Relaxed surfaces of Ti6Pb2O (P-3m1)

Miller indices refer to the conventional cell with roughly a = 6.0 Å, c = 4.8 Å. A slab's termination, or an adsorbate's site, needn't be the most stable one. Unless it was free, the lattice is the bulk crystal's, which may come from another functional.

A (0001) slab with F added as an adsorbate (FO4Pb8Ti24, net moment 2.7 μB), relaxed in r2SCAN with the first 27 atoms held:
37
Lattice="5.9878 0 0 -0.0249 10.3855 0 0 0 24.3136" pbc="T T F"
O 0.001 0.004 6.438
Pb 0.008 3.534 7.057
Pb 2.978 8.604 7.082
Ti 4.53 0.848 7.342
Ti 1.44 0.826 7.379
Ti 3.01 3.545 7.437
Ti 1.46 6.096 7.431
Ti 5.963 8.686 7.369
Ti 4.459 6.066 7.459
Ti 0.015 1.697 9.59
Ti 1.569 4.371 9.643
Ti 1.446 9.567 9.599
Ti 4.539 9.576 9.574
Ti 4.465 4.359 9.686
Ti 2.998 6.86 9.667
Pb 2.998 1.738 9.769
Pb -0.011 6.943 9.805
O 0.023 0.023 10.856
O 3.009 5.199 10.958
Pb 0.034 3.485 12.045
Pb 3.018 8.665 12.009
Ti 4.555 0.864 12.128
Ti 0.009 8.748 12.147
Ti 1.463 0.851 12.171
Ti 3.018 3.525 12.225
Ti 1.561 6.041 12.215
Ti 4.456 6.032 12.24
Ti 4.527 9.546 14.337
Ti 0.03 1.75 14.396
Ti 1.576 4.376 14.439
Ti 3.024 6.923 14.436
Ti 1.533 9.518 14.384
Ti 4.5 4.382 14.468
Pb 3.032 1.722 14.685
Pb 0.026 6.972 14.689
O 3.025 5.225 15.369
F 0.036 0.006 15.544

A (0001) slab with F added as an adsorbate (FO4Pb8Ti24, net moment 0.7 μB), relaxed in r2SCAN with the first 27 atoms held:
37
Lattice="5.9878 0 0 -0.0249 10.3855 0 0 0 24.3136" pbc="T T F"
O 0.001 0.004 6.438
Pb 0.008 3.534 7.057
Pb 2.978 8.604 7.082
Ti 4.53 0.848 7.342
Ti 1.44 0.826 7.379
Ti 3.01 3.545 7.437
Ti 1.46 6.096 7.431
Ti 5.963 8.686 7.369
Ti 4.459 6.066 7.459
Ti 0.015 1.697 9.59
Ti 1.569 4.371 9.643
Ti 1.446 9.567 9.599
Ti 4.539 9.576 9.574
Ti 4.465 4.359 9.686
Ti 2.998 6.86 9.667
Pb 2.998 1.738 9.769
Pb -0.011 6.943 9.805
O 0.023 0.023 10.856
O 3.009 5.199 10.958
Pb 0.034 3.485 12.045
Pb 3.018 8.665 12.009
Ti 4.555 0.864 12.128
Ti 0.009 8.748 12.147
Ti 1.463 0.851 12.171
Ti 3.018 3.525 12.225
Ti 1.561 6.041 12.215
Ti 4.456 6.032 12.24
Ti 0.031 1.555 14.366
Ti 3.028 6.945 14.434
Ti 1.551 9.489 14.385
Ti 4.516 9.5 14.371
Ti 1.593 4.403 14.467
Ti 4.464 4.394 14.498
Pb 3.034 1.644 14.703
Pb 0.027 7.011 14.725
F 0.04 3.397 15.417
O 3.024 5.234 15.382
